Relaxed structures: P4/nmm NaMgAs(101) on Pnma SnS(100)

1 cell of NaMgAs(101) on 2 of SnS(100), with [010] along [001]; the film is strained by +1.4% and −4.8% in the plane and +1.8% along its normal. The learned potential PET-MAD placed the film on the substrate, for up to three pairs of terminations. DFT then relaxed up to 6 Å on each side of the interface, with the rest of the substrate held and the rest of the film rigid, and the same atoms of each slab alone.

The interface (10 As, 10 Mg, 10 Na, 16 S and 16 Sn atoms), relaxed in r2SCAN+rVV10:
62
Lattice="0 4.4259 0 -7.9245 0 0 0 0 53.76" pbc="T T F"
Sn -4.958 3.968 7.181
Sn -0.996 3.968 7.181
S -6.939 2.235 7.545
S -2.977 2.235 7.545
S -4.96 0.009 9.745
S -0.998 0.009 9.745
Sn -6.944 1.739 10.093
Sn -2.982 1.739 10.093
Sn -4.953 2.769 12.792
Sn -0.991 2.769 12.792
S -6.934 0.069 13.138
S -2.972 0.069 13.138
S -4.953 2.282 15.382
S -0.991 2.282 15.382
Sn -6.934 0.557 15.728
Sn -2.972 0.557 15.728
Sn -4.953 3.869 18.373
Sn -0.991 3.869 18.373
S -6.934 2.144 18.72
S -2.972 2.144 18.72
S -4.953 4.356 20.964
S -0.991 4.356 20.964
Sn -6.934 1.656 21.31
Sn -2.972 1.656 21.31
Sn -4.928 2.869 23.936
Sn -1 2.85 23.932
S -2.976 0.142 24.121
S -6.915 0.133 24.376
S -0.988 2.314 26.547
S -4.928 2.331 26.667
Sn -2.98 0.49 26.913
Sn -6.966 0.568 26.955
Mg -4.68 2.744 29.214
Na -1.406 2.814 29.217
As -3.293 0.549 29.934
As -6.91 2.727 30.557
Mg -5.654 0.521 31.192
Na -0.933 0.534 31.828
Na -3.547 2.721 32.619
Mg -6.676 2.728 33.171
As -5.374 0.513 33.892
As -1.155 2.73 34.272
Mg -7.769 0.516 35.034
Na -3.038 0.518 35.565
Na -5.663 2.722 36.405
Mg -0.936 2.731 36.941
As -7.566 0.521 37.694
As -3.319 2.726 38.066
Mg -2.025 0.516 38.819
Na -5.22 0.518 39.35
Na -7.844 2.722 40.19
Mg -3.117 2.731 40.726
As -1.822 0.521 41.479
As -5.515 2.734 41.829
Mg -4.221 0.521 42.572
Na -7.358 0.523 43.07
Na -2.038 2.733 43.962
Mg -5.275 2.733 44.524
As -3.994 0.522 45.186
As -7.634 2.734 45.842
Mg -6.338 0.522 46.3
Na -1.576 0.523 46.62

The strained slab of P4/nmm NaMgAs(101) alone (10 As, 10 Mg and 10 Na atoms), relaxed in r2SCAN+rVV10:
30
Lattice="0 4.4259 0 -7.9245 0 0 0 0 30.72" pbc="T T F"
Na -1.411 2.733 6.581
Mg -4.573 2.733 6.92
As -3.272 0.52 7.372
As -6.918 2.733 8.018
Mg -5.639 0.52 8.678
Na -0.95 0.519 9.258
Na -3.547 2.73 10.18
Mg -6.692 2.733 10.642
As -5.387 0.52 11.384
As -1.155 2.734 11.767
Mg -7.775 0.52 12.517
Na -3.045 0.522 13.048
Na -5.67 2.727 13.888
Mg -0.942 2.735 14.424
As -7.572 0.526 15.177
As -3.325 2.731 15.548
Mg -2.031 0.52 16.302
Na -5.226 0.522 16.833
Na -7.851 2.727 17.673
Mg -3.123 2.735 18.209
As -1.828 0.526 18.962
As -5.521 2.739 19.312
Mg -4.228 0.525 20.055
Na -7.365 0.528 20.553
Na -2.044 2.737 21.445
Mg -5.281 2.738 22.007
As -4 0.526 22.669
As -7.64 2.738 23.325
Mg -6.345 0.527 23.783
Na -1.582 0.527 24.103
